Relaxed structures from a DFT study of interstitial Cl in amorphous In-Ga oxide (In:Ga = 3:1)

They can include metastable forms and reference structures, such as a clean host or a free molecule. Learned potentials proposed many of the starting structures, and made any amorphous part.

A periodic cell (ClGa18In54O108, charge -1), relaxed in r2SCAN:
181
Lattice="13.2593 0 0 0 13.2593 0 0 0 13.2593" pbc="T T T"
O 4.605 8.489 0.113
In 5.124 10.47 0.139
O 9.855 12.527 0.071
In 4.617 1.183 0.287
Ga 5.374 4.364 0.485
In 8.665 10.672 0.469
O 10.787 9.866 0.558
O 0.191 13.225 0.552
O 1.421 2.317 0.668
In 3.398 6.93 0.708
O 11.393 6.894 0.749
In 11.758 11.823 0.841
O 0.125 4.89 0.886
O 8.333 6.537 0.945
O 7.17 3.908 0.964
Ga 1.783 4.082 1.027
In 6.483 7.635 0.966
Ga 1.557 11.905 1.035
O 3.162 13.16 1.088
O 10.089 4.588 1.177
O 5.223 6.009 1.172
O 4.573 2.981 1.422
O 11.782 2.159 1.52
O 0.174 10.615 1.482
O 6.12 0.574 1.584
O 8.8 1.145 1.948
Ga 8.316 5.041 2.066
In 11.086 8.415 2.093
O 4.608 10.789 2.11
O 7.853 11.577 2.165
In 0.339 1.349 2.335
In 7.072 2.285 2.324
In 11.868 5.352 2.331
Cl 8.781 9.01 2.58
O 2.428 4.662 2.663
O 3.044 7.498 2.694
Ga 2.985 0.201 2.906
In 10.279 2.497 2.888
O 6.004 8.381 2.877
In 5.959 12.154 2.884
O 11.238 12.428 2.88
O 1.404 12.478 2.896
O 2.372 1.859 3.341
O 8.533 3.605 3.267
O 0.117 6.627 3.26
In 9.102 12.715 3.296
Ga 1.89 6.276 3.436
In 4.068 9.168 3.411
In 3.922 3.308 3.532
O 10.655 6.666 3.585
In 0.186 10.645 3.58
O 11.593 3.913 3.78
O 7.595 5.925 3.759
O 11.727 9.27 3.863
O 6.019 2.552 4.041
O 4.332 13.042 4.03
O 12.801 1.432 4.271
Ga 6.831 7.6 4.302
O 1.973 9.68 4.27
O 10.049 1.047 4.431
O 4.927 4.932 4.401
O 7.049 12.964 4.474
Ga 11.691 13.225 4.642
In 9.881 9.575 4.947
In 12.288 7.035 5.021
Ga 12.645 3.231 5.107
In 6.846 4.269 5.091
O 4.667 10.332 5.076
O 9.384 11.567 5.085
O 2.336 6.297 5.228
O 8.345 8.173 5.227
O 12.741 11.769 5.156
O 1.229 3.348 5.296
In 9.172 6.172 5.287
O 5.239 7.651 5.343
Ga 4.174 6.168 5.477
In 5.857 1.167 5.628
In 3.461 11.917 5.608
O 4.013 2.371 5.668
O 2.022 0.162 5.942
Ga 2.24 1.942 5.859
O 8.744 3.88 6.026
Ga 1.667 9.082 5.991
O 12.894 5.217 6.076
In 9.549 1.945 6.212
O 13.209 8.493 6.192
In 7.649 11.935 6.253
O 11.477 2.927 6.517
O 7.306 5.995 6.525
O 10.731 6.76 6.456
O 11.412 0.198 6.659
O 7.722 0.759 6.796
In 1.576 4.86 6.761
In 5.188 9.263 6.809
O 1.954 10.852 6.807
O 5.071 12.769 6.769
O 6.283 3.103 6.921
In 0.449 12.448 6.882
O 10.354 9.803 6.968
O 7.123 10.071 6.975
O 3.905 5.335 7.136
O 3.049 8.452 7.104
In 11.395 4.973 7.555
O 2.283 2.808 7.651
In 4.387 3.361 7.678
In 10.769 11.812 7.773
In 11.98 8.881 7.995
In 7.915 3.76 8.168
Ga 7.034 6.748 8.154
O 12.714 11.16 8.238
O 9.594 2 8.331
O 8.746 11.888 8.264
In 11.757 1.666 8.351
O 5.461 7.785 8.385
In 8.665 9.654 8.425
O 0.39 0.612 8.541
O 4.455 10.501 8.516
Ga 4.687 12.364 8.507
O 9.607 4.835 8.619
O 1.628 5.816 8.59
In 3.424 6.896 8.557
In 2.31 9.961 8.716
O 0.623 8.718 8.809
O 12.405 3.588 8.896
In 8.114 0.664 8.955
O 11.699 6.689 9.034
O 8.405 7.629 9.107
O 6.714 5.245 9.192
O 3.08 12.876 9.179
In 2.167 1.532 9.412
O 10.631 9.597 9.522
O 4.211 2.539 9.6
O 11.19 13.115 9.587
O 6.012 13.174 9.551
O 7.167 2.464 9.814
In 0.348 6.973 9.77
O 7.053 9.894 9.961
In 9.885 6.194 10.092
In 13.149 12.235 10.095
O 4.06 5.746 10.183
O 3.053 8.485 10.19
In 5.095 9.032 10.229
O 1.542 10.856 10.449
Ga 5.512 1.572 10.559
Ga 5.824 5.728 10.724
In 12.87 3.893 10.821
O 1.563 2.903 10.914
In 6.832 11.704 10.935
O 8.342 13.173 10.919
In 2.773 4.522 11.096
O 1.252 0.248 11.201
O 0.851 5.571 11.231
O 6.204 7.442 11.223
In 10.177 12.304 11.233
In 8.021 8.517 11.311
O 4.787 10.888 11.34
In 3.007 12.223 11.302
O 12.955 8.269 11.529
O 4.098 0.716 11.613
O 8.687 5.24 11.637
In 11.142 9.382 11.616
O 9.163 10.409 11.62
O 12.341 2.139 11.849
In 7.696 3.403 11.8
O 9.866 7.574 11.756
O 12.041 11.397 11.757
O 5.722 4.337 11.911
O 11.387 5 11.942
In 1.648 9.264 11.904
O 6.397 1.699 12.286
Ga 0.628 1.375 12.518
O 9.2 2.179 12.492
In 13.142 6.546 12.873
Ga 9.794 6.028 13.038
O 2.477 10.929 12.986
O 6.819 11.934 12.976
In 10.939 3.076 13.095
O 3.038 4.872 13.139
O 7.2 9.256 13.149
In 8.04 0.511 13.243
O 1.645 7.665 13.21

A periodic cell (ClGa18In54O108, charge -1), relaxed in HSE06:
181
Lattice="13.2593 0 0 0 13.2593 0 0 0 13.2593" pbc="T T T"
O 9.859 12.522 0.042
In 5.208 10.43 0.127
O 4.62 8.481 0.21
In 4.66 1.176 0.262
Ga 5.437 4.357 0.482
In 8.672 10.676 0.463
O 0.143 13.22 0.455
O 10.766 9.864 0.565
O 1.345 2.308 0.745
In 3.382 6.925 0.721
O 11.401 6.912 0.768
In 11.745 11.796 0.8
O 0.141 4.944 0.947
O 8.319 6.518 0.946
O 7.169 3.893 1.046
In 6.482 7.615 1.005
Ga 1.515 11.938 0.962
O 3.153 13.19 1.03
Ga 1.762 4.074 1.064
O 10.084 4.605 1.231
O 5.205 5.993 1.156
O 4.547 2.989 1.357
O 11.696 2.157 1.523
O 0.17 10.645 1.472
O 6.133 0.591 1.58
O 8.816 1.145 1.955
Ga 8.328 5.035 2.088
In 11.046 8.414 2.108
O 4.673 10.786 2.078
In 0.176 1.243 2.244
O 7.886 11.594 2.165
In 7.11 2.261 2.362
In 11.871 5.381 2.359
Cl 8.75 9.006 2.583
O 2.453 4.646 2.685
O 3.023 7.495 2.707
Ga 2.987 0.189 2.829
O 11.278 12.495 2.842
O 1.347 12.586 2.807
In 10.273 2.528 2.935
O 5.993 8.344 2.91
In 5.986 12.172 2.869
O 8.531 3.598 3.308
O 0.138 6.587 3.345
In 9.146 12.726 3.28
O 2.524 1.871 3.418
In 4.067 9.18 3.355
In 4.03 3.381 3.451
Ga 1.913 6.247 3.488
O 10.692 6.702 3.627
In 0.166 10.655 3.551
O 11.616 3.922 3.789
O 7.627 5.927 3.795
O 11.686 9.356 3.813
O 6.003 2.553 4.041
O 4.29 12.965 3.967
O 12.848 1.446 4.232
O 1.955 9.721 4.246
Ga 6.837 7.594 4.333
O 10.074 1.05 4.45
O 4.964 4.947 4.435
O 7.018 12.988 4.479
Ga 11.731 13.252 4.633
In 9.883 9.597 4.931
Ga 12.653 3.256 5.136
In 6.86 4.265 5.108
In 12.318 6.955 5.098
O 4.625 10.28 5.064
O 9.356 11.574 5.054
O 12.779 11.793 5.12
O 8.363 8.187 5.232
Ga 2.265 1.826 5.331
O 2.363 6.221 5.269
In 9.175 6.202 5.313
O 1.217 3.288 5.382
O 5.29 7.615 5.412
Ga 4.192 6.154 5.54
In 3.466 11.893 5.585
In 5.843 1.188 5.663
O 3.985 2.319 5.75
O 2.031 0.13 5.873
O 8.715 3.836 6.049
Ga 1.668 9.111 5.968
O 12.913 5.161 6.144
In 9.544 1.941 6.226
O 13.205 8.51 6.17
In 7.639 11.945 6.234
O 11.469 2.91 6.518
O 10.742 6.674 6.481
O 11.492 0.185 6.639
O 7.356 5.967 6.577
O 5.066 12.745 6.743
O 7.706 0.758 6.798
In 5.185 9.266 6.803
O 1.948 10.861 6.811
O 6.236 3.118 6.921
In 1.587 4.78 6.857
O 10.358 9.841 6.946
In 0.465 12.475 6.862
O 7.116 10.091 6.974
O 3.034 8.465 7.095
O 3.966 5.357 7.198
In 11.376 4.919 7.605
In 4.322 3.328 7.684
In 10.764 11.861 7.755
O 2.264 3.043 7.905
In 12.035 9.043 7.962
In 7.848 3.8 8.14
Ga 7.006 6.763 8.168
O 12.703 11.185 8.203
O 8.761 11.889 8.235
In 11.789 1.642 8.338
O 9.657 1.899 8.312
O 5.446 7.804 8.387
In 8.675 9.667 8.412
O 0.41 0.597 8.539
O 4.453 10.513 8.505
Ga 4.679 12.378 8.487
O 1.6 5.924 8.582
In 3.415 6.904 8.573
O 9.572 4.762 8.652
In 2.316 9.947 8.696
O 0.599 8.739 8.835
In 8.129 0.659 8.94
O 12.389 3.542 8.928
O 11.654 6.547 9.109
O 8.385 7.65 9.097
O 6.709 5.28 9.231
O 3.096 12.908 9.181
In 2.166 1.573 9.412
O 10.635 9.566 9.498
O 6.032 13.151 9.527
O 4.254 2.469 9.6
O 11.217 13.083 9.591
O 7.201 2.459 9.774
In 0.272 6.984 9.756
O 7.072 9.913 9.964
In 9.802 6.201 10.059
In 13.163 12.239 10.091
O 4.014 5.747 10.227
O 3.067 8.514 10.178
In 5.103 9.066 10.191
O 1.546 10.865 10.407
Ga 5.526 1.529 10.544
Ga 5.781 5.752 10.74
In 12.806 3.9 10.841
In 6.83 11.719 10.927
O 8.361 13.155 10.89
O 1.542 2.888 11.017
In 2.678 4.57 11.119
O 1.266 0.257 11.185
O 0.775 5.574 11.218
O 6.18 7.476 11.204
In 10.18 12.271 11.211
In 8.001 8.527 11.322
In 3.01 12.218 11.279
O 4.807 10.872 11.36
O 12.94 8.265 11.537
O 4.163 0.64 11.625
O 8.715 5.214 11.637
In 11.125 9.353 11.598
O 9.175 10.384 11.621
In 7.714 3.391 11.705
O 9.835 7.562 11.749
O 12.032 11.356 11.727
O 12.323 2.159 11.877
O 5.788 4.364 11.924
In 1.629 9.273 11.865
O 11.384 4.964 12.051
O 6.423 1.701 12.254
Ga 0.66 1.44 12.467
O 9.176 2.196 12.5
In 13.154 6.557 12.896
O 2.416 10.945 12.936
Ga 9.804 6.012 13.038
O 6.864 11.936 12.964
In 10.904 3.081 13.113
O 2.955 4.899 13.149
In 8.068 0.521 13.232
O 1.663 7.676 13.162
O 7.203 9.247 13.175

A periodic cell (Ga18In54O108), relaxed in r2SCAN:
180
Lattice="13.2593 0 0 0 13.2593 0 0 0 13.2593" pbc="T T T"
O 4.65 8.509 0.131
O 9.822 12.462 0.109
In 4.772 10.541 0.17
In 4.666 1.123 0.297
Ga 5.388 4.384 0.415
In 8.564 10.644 0.495
O 0.134 13.153 0.565
O 1.425 2.248 0.73
In 3.45 6.924 0.704
O 0.164 4.856 0.788
O 11.403 6.868 0.809
O 7.232 4 0.928
In 11.658 11.631 0.935
Ga 1.808 4.029 0.986
In 6.519 7.675 1.021
O 5.299 6.026 1.124
O 10.409 9.79 1.073
Ga 1.513 11.878 1.052
O 3.185 13.137 1.089
O 10.108 4.53 1.162
O 8.619 6.74 1.212
O 4.722 2.953 1.408
O 11.785 2.12 1.503
O 0.163 10.569 1.474
O 6.154 0.477 1.608
O 8.773 1.117 1.901
Ga 8.393 5.05 2.098
In 7.04 2.291 2.22
O 4.529 10.749 2.184
In 11.959 5.247 2.289
In 10.3 8.081 2.266
In 0.273 1.212 2.362
O 7.891 11.235 2.389
O 2.485 4.591 2.615
O 3.116 7.408 2.709
Ga 3.004 0.165 2.907
In 10.268 2.444 2.856
O 6.135 8.437 2.906
In 5.981 12.028 2.915
O 11.179 12.437 2.881
O 1.402 12.473 2.889
O 0.175 6.483 3.247
In 9.05 12.714 3.245
O 8.517 3.555 3.255
Ga 1.949 6.183 3.435
O 2.421 1.822 3.456
In 3.992 3.294 3.497
In 4.127 9.074 3.483
O 10.65 6.409 3.573
In 0.126 10.44 3.564
O 11.624 3.815 3.743
O 11.641 9.055 3.748
O 7.617 5.897 3.755
O 6.052 2.505 3.992
O 4.37 13.035 4.03
O 8.744 8.295 4.249
O 1.976 9.593 4.222
O 12.773 1.281 4.311
Ga 6.929 7.608 4.346
O 10.006 1.067 4.449
O 4.988 4.923 4.377
O 7.081 12.913 4.464
Ga 11.577 13.093 4.696
In 12.339 7.045 4.934
In 10.067 9.758 4.917
In 6.913 4.22 4.97
Ga 12.608 3.056 5.067
O 4.677 10.367 5.074
O 12.693 11.629 5.119
O 9.534 11.717 5.093
O 2.375 6.192 5.226
In 9.269 6.221 5.233
O 5.181 7.715 5.234
O 1.147 3.34 5.265
Ga 4.219 6.158 5.452
In 5.85 1.113 5.564
Ga 2.258 1.938 5.641
O 4.055 2.369 5.64
In 3.458 11.935 5.614
O 2.023 0.177 5.946
O 8.764 4.078 6.033
Ga 1.676 9.1 5.971
O 12.892 5.317 6.144
O 13.203 8.547 6.087
In 9.484 2.044 6.179
In 7.749 11.953 6.242
O 7.452 6.67 6.299
O 10.784 6.943 6.442
O 11.446 2.92 6.501
O 11.484 0.105 6.704
O 7.701 0.798 6.779
In 1.552 4.82 6.767
In 5.194 9.304 6.791
O 7.224 10.003 6.823
O 1.954 10.861 6.765
In 0.418 12.478 6.832
O 5.074 12.775 6.769
O 6.352 3.216 6.864
O 10.343 9.813 6.941
O 4.026 5.377 7.129
O 3.038 8.464 7.096
In 11.402 4.989 7.546
O 2.312 2.871 7.559
In 4.417 3.368 7.598
In 11.866 8.614 7.845
In 10.861 11.716 7.912
Ga 7.121 6.886 8.094
In 7.921 3.739 8.223
O 8.775 11.907 8.232
In 11.748 1.656 8.334
O 9.573 2.01 8.304
O 5.495 7.846 8.344
O 12.855 11.228 8.295
In 8.647 9.699 8.422
In 3.462 6.902 8.509
O 4.442 10.524 8.506
Ga 4.677 12.39 8.504
O 0.387 0.678 8.554
O 9.59 4.892 8.581
O 1.682 5.784 8.618
O 0.527 8.702 8.729
In 2.224 9.963 8.683
O 12.344 3.593 8.912
In 8.123 0.64 8.963
O 11.717 6.67 9.05
O 6.758 5.339 9.056
O 8.477 7.683 9.133
O 3.069 12.923 9.162
In 2.172 1.606 9.311
O 10.685 9.69 9.388
O 4.261 2.506 9.508
O 6.023 13.176 9.556
O 11.191 13.101 9.661
O 7.198 2.472 9.844
In 0.396 6.981 9.759
O 7.063 9.932 9.968
In 13.171 12.275 10.129
O 4.099 5.778 10.153
In 9.96 6.074 10.18
O 3.028 8.5 10.156
In 5.091 9.053 10.197
Ga 5.524 1.593 10.547
O 1.555 10.863 10.464
Ga 5.871 5.747 10.641
O 1.607 2.962 10.832
In 12.908 3.895 10.819
O 8.336 13.116 10.937
In 6.763 11.704 10.983
In 2.76 4.607 11.054
O 6.208 7.462 11.147
O 1.252 0.259 11.241
O 0.825 5.614 11.274
In 8.068 8.468 11.268
O 4.742 10.901 11.34
In 2.995 12.274 11.252
In 10.184 12.25 11.287
In 11.182 9.337 11.409
O 12.999 8.281 11.527
O 4.148 0.713 11.615
O 9.265 10.33 11.631
O 8.627 5.334 11.744
O 9.968 7.561 11.726
O 5.763 4.353 11.843
O 12.033 11.296 11.837
O 12.387 2.148 11.857
In 7.724 3.434 11.859
O 11.299 4.951 11.853
In 1.685 9.268 11.876
O 6.422 1.707 12.309
O 9.219 2.155 12.445
Ga 0.593 1.31 12.594
In 13.179 6.646 12.95
O 2.517 10.93 13.011
O 6.804 11.859 13.04
In 10.95 3.039 13.071
O 3.108 4.831 13.126
Ga 9.906 6.04 13.068
O 7.374 9.086 13.134
In 8.054 0.49 13.18
O 1.712 7.695 13.211
